Relaxed structures: amorphous Sb11Te59Se30

A learned potential made each cell by melting and quenching, and DFT then relaxed it at 0 K.

A cell of the glass, with its volume free (Sb10Se29Te57), relaxed in r2SCAN+rVV10:
96
Lattice="14.8366 0 0 0 14.8366 0 0 0 14.8366" pbc="T T T"
Te 3.939 8.025 0.218
Te 0.614 0.275 0.251
Se 4.56 10.41 0.449
Te 11.968 2.861 0.608
Se 6.786 4.167 0.566
Te 10.475 5.557 0.633
Te 13.539 11.254 0.64
Te 4.389 3.254 0.799
Se 7.162 7.524 0.798
Te 1.058 7.86 1.018
Te 12.839 0.077 1.333
Te 6.219 0.571 1.523
Te 0.655 3.687 1.53
Te 11.02 9.935 1.46
Sb 1.994 11.851 1.811
Te 7.613 9.599 2.255
Se 1.334 14.191 2.63
Te 6.717 5.789 2.727
Te 7.676 13.265 2.676
Se 13.295 7.181 3.132
Te 10.964 6.186 3.264
Te 10.072 14.662 3.282
Te 9.011 2.391 3.377
Se 4.015 8.187 3.443
Se 4.034 12.118 3.52
Se 0.838 10.236 3.571
Se 13.033 1.084 3.897
Te 14.712 4.959 3.907
Se 12.719 11.589 4.312
Te 1.054 2.165 4.45
Te 6.48 8.325 4.477
Te 5.058 0.502 4.562
Te 3.747 3.001 4.59
Te 10.071 11.424 4.744
Sb 3.052 10.188 4.892
Te 2.565 6.211 5.35
Te 7.459 1.705 5.544
Te 9.393 8.163 5.738
Te 6.956 12.036 5.746
Sb 13.239 13.972 5.746
Se 0.956 13.508 5.807
Te 12.276 4.209 6.245
Te 6.128 4.873 6.178
Te 8.877 5.431 6.468
Sb 12.695 9.814 6.511
Se 10.26 0.095 6.949
Se 4.582 6.825 7.012
Se 0.326 9.307 7.089
Se 1.497 4.62 7.199
Sb 9.786 12.286 7.51
Te 5.351 14.647 7.492
Te 13.897 1.717 7.57
Te 13.748 5.997 7.707
Se 8.93 9.334 8.025
Te 6.513 10.341 7.981
Te 3.494 11.484 8.131
Se 12.349 11.756 8.18
Te 1.008 14.582 8.269
Se 11.68 7.558 8.443
Te 4.147 2.116 8.473
Te 11.565 0.892 8.965
Te 2.903 5.364 9.315
Se 3.124 9.263 9.291
Sb 10.057 4.913 9.438
Te 8.641 2.343 9.532
Sb 0.566 9.911 9.631
Se 8.042 6.468 10.062
Te 6.065 3.059 10.318
Te 3.568 13.321 10.336
Se 9.368 12.603 10.671
Te 6.903 13.376 10.702
Te 0.82 4.191 10.754
Se 14.817 7.559 10.756
Te 1.554 1.503 10.904
Sb 12.173 7.687 11.042
Se 12.908 10.783 11.583
Se 11.518 5.253 11.721
Se 6.899 9.375 11.656
Te 13.64 13.396 11.662
Sb 9.212 10.353 12.177
Te 4.536 5.696 12.301
Se 10.4 0.684 12.4
Te 5.599 0.82 12.433
Te 14.079 1.511 12.432
Te 7.337 5.655 12.413
Te 2.613 11.828 12.352
Se 3.751 8.143 12.468
Sb 5.902 11.462 12.971
Se 3.711 2.646 13.263
Te 14.356 9.618 13.464
Te 11.672 13.54 13.589
Se 8.251 11.648 14.211
Te 0.73 5.658 14.256
Te 10.716 8.21 14.267
Te 9.555 1.941 14.406
Te 4.575 13.91 14.671

A cell of the glass, with its volume free (Sb12Se30Te59), relaxed in r2SCAN+rVV10:
101
Lattice="15.12 0 0 0 15.12 0 0 0 15.12" pbc="T T T"
Se 4.899 10.98 0.119
Se 0.299 0.922 0.219
Se 9.107 5.768 0.257
Sb 10.317 11.9 0.41
Sb 2.282 2.592 0.728
Se 12.973 6.862 0.831
Se 3.962 14.829 0.839
Se 7.19 8.304 1.009
Se 8.611 13.777 0.999
Te 5.711 4.381 1.225
Te 0.755 4.979 1.455
Se 9.551 2.282 1.581
Te 1.846 9.358 1.813
Se 12.293 14.674 2.008
Se 13.669 3.098 2.368
Te 5.492 6.888 2.425
Te 9.413 8.442 2.569
Se 14.632 10.135 2.589
Sb 14.679 0.688 2.722
Se 9.538 10.966 2.783
Se 1.81 13.321 2.993
Te 13.209 8.035 3.057
Se 2.256 2.194 3.337
Se 11.034 5.081 3.369
Sb 3.673 15.072 3.484
Te 10.894 0.834 3.68
Te 6.311 2.682 3.665
Te 5.487 11.536 3.912
Te 3.108 5.465 4.229
Te 7.037 13.63 4.551
Sb 12.647 3.454 4.703
Se 13.753 13.108 4.749
Te 9.208 5.547 5.076
Se 13.799 5.692 5.421
Sb 1.101 12.426 5.533
Te 4.994 3.985 5.712
Te 3.623 7.841 5.701
Te 0.971 8.719 5.772
Te 9.176 12.564 5.945
Te 8.748 2.956 6.001
Se 6.502 6.967 6.302
Te 12.632 14.724 6.336
Te 10.56 9.026 6.434
Se 13.22 9.37 6.431
Te 4.126 11.153 6.412
Te 14.551 1.636 6.504
Te 2.221 14.971 6.535
Te 7.511 9.276 6.554
Te 0.639 4.824 6.753
Te 4.608 13.619 7.497
Te 11.027 2.812 7.694
Te 10.238 6.772 8.026
Te 2.987 2.868 8.246
Te 12.738 11.259 8.198
Se 8.467 0.533 8.414
Se 0.157 11.746 8.391
Te 8.331 13.048 8.55
Te 6.03 1.454 8.638
Te 0.588 8.401 8.601
Te 6.474 6.011 8.994
Se 0.02 5.755 9.051
Te 3.803 5.655 9.277
Te 7.672 9.774 9.3
Te 0.693 14.231 9.377
Te 3.1 8.679 9.623
Te 10.732 4.224 10.129
Te 14.173 2.933 10.295
Se 12.237 13.404 10.386
Te 1.629 1.798 10.486
Te 9.754 8.191 10.459
Te 4.826 0.118 10.764
Sb 10.613 0.672 11.087
Sb 2.549 11.594 11.175
Se 5.19 11.371 11.273
Te 8.727 2.962 11.529
Te 14.393 13.645 11.754
Te 7.436 6.337 11.944
Se 6.19 8.68 11.893
Te 8.537 14.017 11.899
Te 13.003 9.959 12.083
Te 13.737 7.167 12.156
Te 10.371 11.772 12.151
Se 11.358 6.359 12.609
Te 4.974 2.115 12.764
Te 14.316 4.071 12.828
Te 2.018 4.645 12.81
Se 2.867 13.652 12.913
Se 1.708 10.074 13.077
Te 5.092 5.473 13.489
Sb 5.362 12.777 13.465
Te 11.838 0.521 13.671
Se 8.787 10.541 13.898
Te 4.882 8.321 14.176
Sb 9.149 0.624 14.523
Se 13.383 10.18 14.639
Te 1.783 6.769 14.681
Te 10.694 3.801 14.976
Sb 10.726 7.802 14.956
Te 14.279 12.555 15.044
Te 6.004 1.048 15.078
Sb 2.051 11.687 15.105

A cell of the glass, with its volume free (Sb10Se29Te57), relaxed in r2SCAN+rVV10:
96
Lattice="14.72 0 0 0 14.72 0 0 0 14.72" pbc="T T T"
Se 0.312 7.703 0.271
Se 12.99 4.392 0.443
Sb 11.108 13.092 0.448
Se 2.36 4.741 0.616
Se 6.286 6.926 0.716
Se 9.083 0.056 0.985
Te 6.443 2.55 0.961
Sb 13.262 9.607 1.166
Te 5.653 12.938 1.256
Te 8.871 9.952 1.402
Se 0.493 1.65 1.808
Te 0.912 13.015 1.796
Te 10.067 5.976 1.895
Te 4.371 0.693 1.962
Te 12.378 1.674 2.282
Sb 14.534 6.032 2.337
Se 0.749 10.518 2.419
Te 2.93 3.44 2.763
Te 5.542 4.501 2.824
Te 4.537 10.273 2.791
Te 10.975 11.434 2.78
Se 9.821 2.182 2.996
Se 12.452 7.416 3.255
Se 4.65 7.727 3.561
Te 13.015 14.118 3.942
Te 2.665 13.357 4.081
Se 9.052 5.553 4.18
Se 1.14 7.501 4.342
Te 8.074 8.728 4.266
Te 13.224 3.687 4.648
Te 6.418 11.044 4.758
Te 8.922 13.491 4.758
Te 6.817 0.578 4.873
Te 10.423 3.407 5.127
Te 13.972 11.052 5.083
Te 1.147 0.763 5.182
Sb 13.637 7.833 5.62
Se 2.224 4.378 5.797
Te 3.981 7.679 6.004
Sb 1.956 10.633 6.02
Te 11.1 0.015 6.077
Te 3.487 2.096 6.139
Te 10.072 9.362 6.053
Te 4.977 13.776 6.249
Se 13.201 5.382 6.623
Te 6.586 4.574 6.89
Te 6.407 7.659 7.396
Se 12.81 11.189 7.419
Te 9.621 6.927 7.513
Te 6.522 10.533 7.805
Se 1.762 12.524 7.811
Se 1.142 8.874 7.881
Te 1.413 5.039 8.142
Se 9.311 1.092 8.244
Te 0.383 1.762 8.388
Te 13.33 14.399 8.619
Sb 8.514 13.447 8.959
Sb 0.126 10.938 9.091
Te 8.169 4.584 9.163
Te 4.07 5.343 9.229
Te 11.658 7.549 9.381
Te 13.156 3.561 9.703
Se 7.856 10.348 10.071
Se 4.504 2.952 10.187
Te 11.508 1.284 10.291
Se 4.182 10.329 10.3
Te 6.091 14.108 10.286
Se 11.864 11.837 10.385
Te 2.086 0.968 10.92
Te 11.098 5.267 11.11
Te 6.786 5.997 11.136
Te 2.439 6.952 11.277
Se 13.785 8.536 11.289
Te 10.124 13.437 11.366
Se 0.764 5.075 11.579
Sb 6.096 11.527 11.626
Te 8.541 1.868 11.941
Te 2.304 10.426 12.06
Te 0.322 13.87 12.127
Sb 11.807 9.992 12.358
Te 9.206 7.455 12.476
Te 5.077 3.141 12.749
Te 13.008 0.838 12.943
Sb 13.338 6.473 13.058
Se 3.992 6.862 13.229
Te 3.132 1.243 13.622
Te 10.346 3.176 13.592
Te 7.108 8.827 13.797
Se 13.609 11.265 13.841
Te 7.439 14.652 13.777
Se 9.511 11.41 13.963
Se 3.964 12.359 14.147
Se 11.277 7.819 14.299
Te 3.78 9.577 14.252
Te 0.487 3.026 14.351
Te 8.175 5.042 14.704

A cell of the glass, with its volume free (Sb12Se31Te61), relaxed in r2SCAN+rVV10:
104
Lattice="15.1703 0 0 0 15.1703 0 0 0 15.1703" pbc="T T T"
Te 2.271 8.549 0.082
Se 10.032 11.705 0.117
Se 13.671 12.081 0.08
Te 12.251 0.156 0.445
Te 0.282 5.312 0.39
Se 3.161 14.616 0.386
Se 9.466 4.067 0.557
Se 6.532 12.747 0.802
Te 9.497 0.385 0.88
Te 2.84 4.238 0.947
Se 13.492 2.325 1.135
Te 10.751 9.51 1.185
Te 6.129 2.544 1.361
Se 7.07 6.828 1.693
Sb 4.261 11.737 1.659
Se 0.076 14.354 1.999
Te 1.098 9.681 2.251
Te 9.265 5.755 2.493
Te 14.141 6.527 2.498
Se 5.203 9.59 2.813
Te 4.044 1.59 2.852
Te 3.437 6.161 2.871
Te 15.139 1.547 3.05
Te 7.337 13.757 3.063
Te 11.378 13.957 3.086
Te 12.467 10.49 3.171
Sb 6.152 5.072 3.347
Te 12.466 4.407 3.503
Te 8.2 10.626 4.155
Sb 0.921 13.084 4.151
Te 4.86 14.252 4.162
Se 11.949 8.184 4.273
Te 3.024 9.437 4.345
Te 10.859 1.106 4.492
Te 1.709 4.572 4.908
Se 1.89 0.179 4.997
Te 9.11 8.026 5.108
Te 10.43 11.904 5.216
Te 4.314 2.818 5.496
Te 6.349 7.135 5.556
Se 0.335 9.584 5.67
Se 13.972 13.388 5.673
Te 11.424 5.513 5.85
Sb 14.048 7.441 6.035
Te 13.046 1.785 6.099
Te 6.618 1.347 6.332
Te 8.547 3.38 6.406
Se 5.631 11.997 6.449
Se 8.987 13.962 6.366
Te 3.228 6.252 7.024
Se 0.757 3.319 7.114
Sb 0.404 14.908 7.299
Te 13.565 10.89 7.362
Te 1.945 12.481 7.611
Te 7.032 5.364 7.66
Se 12.66 8.512 7.984
Te 5.014 9.409 7.995
Te 7.513 12.706 8.008
Te 4.21 14.041 7.986
Te 3.038 3.204 8.447
Te 0.681 6.136 8.395
Te 12.292 1.301 8.749
Te 8.872 10.052 8.864
Se 2.558 0.781 9.16
Te 11.165 4.61 9.165
Se 4.674 7.096 9.156
Te 11.728 12.116 9.221
Se 1.029 8.4 9.552
Te 13.664 14.097 9.626
Te 8.756 0.212 10.017
Se 5.376 10.789 10.108
Te 13.474 5.372 10.423
Se 8.249 7.702 10.38
Te 14.645 2.59 10.472
Te 6.362 3.875 10.53
Te 6.21 1.139 10.613
Te 2.713 10.932 10.871
Se 8.961 11.193 11.119
Te 10.368 3.048 11.588
Te 12.173 7.979 11.586
Te 14.993 11.385 11.6
Te 3.055 13.574 11.604
Te 2.787 5.327 11.933
Te 1.175 7.56 11.992
Sb 7.205 9.206 12.236
Sb 9.776 6.474 12.426
Se 0.764 3.687 12.485
Se 5.402 13.172 12.496
Se 11.482 13.977 12.536
Sb 8.909 14.147 12.567
Se 3.698 1.559 12.695
Te 5.36 6.897 13.112
Te 6.931 4.688 13.223
Se 15.092 15.114 13.161
Te 12.434 3.523 13.252
Sb 11.891 11.508 13.44
Se 8.765 1.345 13.766
Se 13.284 7.624 13.823
Sb 0.714 12.703 13.907
Se 8.911 8.266 14.064
Te 3.944 10.555 14.201
Sb 5.292 0.131 14.267
Sb 1.693 1.407 14.365
Te 11.462 5.695 14.824

A cell of the glass, with its volume free (Sb10Se29Te57), relaxed in r2SCAN+rVV10:
96
Lattice="14.9145 0 0 0 14.9145 0 0 0 14.9145" pbc="T T T"
Se 1.923 3.505 0.019
Te 9.633 9.048 0.005
Se 10.089 2.406 0.165
Se 1.643 11.473 0.374
Te 6.839 0.111 0.569
Sb 3.944 1.963 0.778
Te 10.921 6.412 0.95
Te 5.78 10.862 0.894
Te 0.172 1.443 1.12
Te 14.369 6.161 1.107
Te 13.445 13.983 1.165
Se 14.698 10.429 1.472
Se 8.466 1.853 1.879
Te 2.128 5.711 1.899
Te 7.72 12.776 2.109
Sb 7.38 4.937 2.327
Te 5.547 7.116 2.311
Se 11.205 14.443 2.269
Te 8.78 9.563 2.622
Se 3.373 13.708 2.748
Te 11.175 10.864 3.111
Te 3.872 11.257 3.149
Te 14.634 11.995 3.528
Te 11.061 3.257 3.589
Se 1.945 7.786 3.569
Se 5.444 3.761 3.655
Te 13.894 4.295 3.654
Te 12.553 8.501 4.147
Te 6.565 1.588 4.526
Se 8.463 6.03 4.493
Te 11.739 0.55 4.629
Te 3.847 0.38 4.952
Sb 6.281 12.527 5.237
Te 0.58 2.158 5.426
Sb 2.636 6.116 5.359
Te 0.566 10.125 5.451
Se 7.237 10.104 5.457
Se 4.974 7.361 5.59
Te 13.679 6.021 5.656
Se 2.954 11.026 5.845
Se 8.53 13.658 5.81
Te 10.302 4.026 6.109
Te 9.791 11.217 6.065
Te 12.376 12.827 6.087
Sb 6.601 5.455 6.249
Te 10.626 8.194 6.156
Te 1.252 14.42 6.364
Te 4.732 2.209 7.233
Te 11.705 1.959 7.493
Se 1.689 7.387 7.463
Te 14.267 3.106 7.662
Te 13.503 9.831 7.972
Te 5.473 13.047 8.115
Te 2.732 12.611 8.196
Te 7.938 7.004 8.294
Se 12.413 13.683 8.465
Te 8.524 0.901 8.64
Sb 7.187 9.842 8.581
Se 9.62 11.272 8.656
Te 2.929 3.574 8.799
Sb 3.85 6.908 8.891
Se 4.329 9.523 8.981
Te 8.476 3.69 9.05
Te 11.255 8.468 9.313
Se 12.286 6.089 9.355
Te 14.056 11.91 9.581
Te 14.841 6.53 10.019
Se 0.244 0.264 10.367
Se 2.342 14.132 10.614
Se 5.745 1.406 10.737
Te 11.933 1.682 10.929
Te 9.532 0.203 11.09
Te 0.196 2.718 11.175
Se 2.631 6.928 11.193
Se 7.635 9.208 11.183
Se 5.992 5.383 11.278
Te 3.48 2.353 11.418
Se 1.515 10.13 11.567
Te 9.423 10.981 11.628
Te 5.138 12.43 11.625
Sb 7.381 3.241 11.683
Sb 4.154 9.665 11.683
Te 11.53 8.936 12.176
Te 13.483 6.546 12.48
Te 1.082 12.247 12.867
Sb 4.153 4.987 13.117
Te 12.532 14.88 13.217
Se 3.146 0.512 13.685
Te 13.613 2.412 13.819
Te 9.678 4.704 14.065
Se 0.139 7.769 14.079
Te 8.819 11.842 14.254
Te 4.554 13.138 14.295
Te 5.671 7.312 14.437
Se 5.803 3.419 14.537
Te 3.538 9.154 14.775

A cell of the glass, with its volume free (Sb12Se31Te61), relaxed in r2SCAN+rVV10:
104
Lattice="15.2241 0 0 0 15.2241 0 0 0 15.2241" pbc="T T T"
Se 9.087 0.232 0.145
Te 9.614 11.616 0.118
Te 1.38 13.382 0.212
Te 8.083 3.781 0.265
Sb 1.046 7.997 0.345
Te 6.824 8.301 0.498
Te 6.653 14.656 0.477
Se 14.375 6.274 0.676
Te 10.197 7.256 1.334
Te 0.159 0.813 1.662
Te 3.213 6.634 1.721
Te 3.703 13.168 1.845
Se 5.235 3.603 1.856
Te 7.578 12.402 1.867
Se 12.681 11.785 2.007
Te 3.046 2.004 2.095
Te 3.665 10.457 2.298
Se 9.379 5.35 2.822
Te 0.363 9.14 3.023
Se 9.583 9.148 2.962
Se 13.228 8.087 3.085
Sb 10.963 1.508 3.267
Se 8.366 1.871 3.345
Te 1.491 4.958 3.26
Te 14.675 12.331 3.512
Te 11.624 4.345 3.734
Sb 11.83 10.141 3.849
Se 5.893 7.822 3.96
Te 14.185 15.034 3.992
Te 9.86 13.422 4.1
Se 5.704 14.803 4.705
Te 14.662 3.189 4.788
Te 4.53 1.824 4.937
Se 6.683 11.579 5.054
Sb 8.254 0.287 5.409
Te 5.125 5.865 5.512
Te 2.307 6.291 5.6
Te 14.401 6.248 5.69
Se 11.129 1.382 5.884
Se 3.131 9.72 5.897
Sb 5.723 9.359 6.066
Se 8.27 4.541 6.244
Sb 3.149 12.312 6.235
Te 11.665 14.066 6.271
Sb 8.595 7.191 6.381
Te 2.536 0.57 6.549
Se 11.121 6.96 6.823
Se 14.976 8.557 6.984
Te 12.131 10.964 7.061
Se 0.684 12.134 7.136
Te 0.71 2.639 7.218
Sb 11.099 4.388 7.209
Se 9.737 10.133 7.318
Te 7.876 12.101 7.274
Te 4.481 3.707 8.169
Te 13.953 5.005 8.177
Se 7.746 1.527 8.303
Te 5.755 14.25 8.411
Te 3.525 7.628 8.507
Te 14.049 0.28 8.628
Sb 7.369 4.087 8.728
Se 4.053 12.264 8.695
Se 7.723 7.384 8.855
Te 13.499 8.296 9.048
Te 1 13.897 9
Se 12.914 10.863 9.546
Se 10.416 0.212 9.576
Se 10.25 4.437 9.749
Sb 9.996 7.075 10.112
Te 3.484 5.346 10.19
Te 2.23 9.397 10.212
Te 12.422 13.928 10.332
Se 7.407 11.243 10.358
Te 3.914 1.461 10.647
Te 13.326 3.297 10.792
Te 7.115 13.882 10.901
Te 0.278 7.62 11.125
Te 6.82 1.825 11.182
Te 0.844 2.789 11.18
Te 9.574 10.402 11.397
Te 9.89 1.358 11.829
Te 5.551 8.683 11.931
Te 6.48 6.079 11.997
Te 12.88 6.007 12.148
Te 4.253 12.876 12.361
Se 8.929 6.683 12.506
Se 0.319 0.668 12.689
Se 3.457 0.084 12.778
Te 12.925 0.928 12.822
Te 14.121 10.172 12.802
Se 1.853 6.375 13.221
Te 11.886 8.557 13.335
Te 1.97 11.515 13.361
Se 12.401 12.085 13.444
Te 9.602 13.983 13.368
Te 7.658 10.065 13.638
Sb 15.07 4.793 13.879
Te 6.161 2.242 14.005
Te 10.422 4.348 14.082
Te 13.552 13.952 14.749
Sb 4.254 4.691 14.903
Te 4.432 9.557 14.89
Se 2.249 3.031 14.967
Te 12.38 2.604 15.177
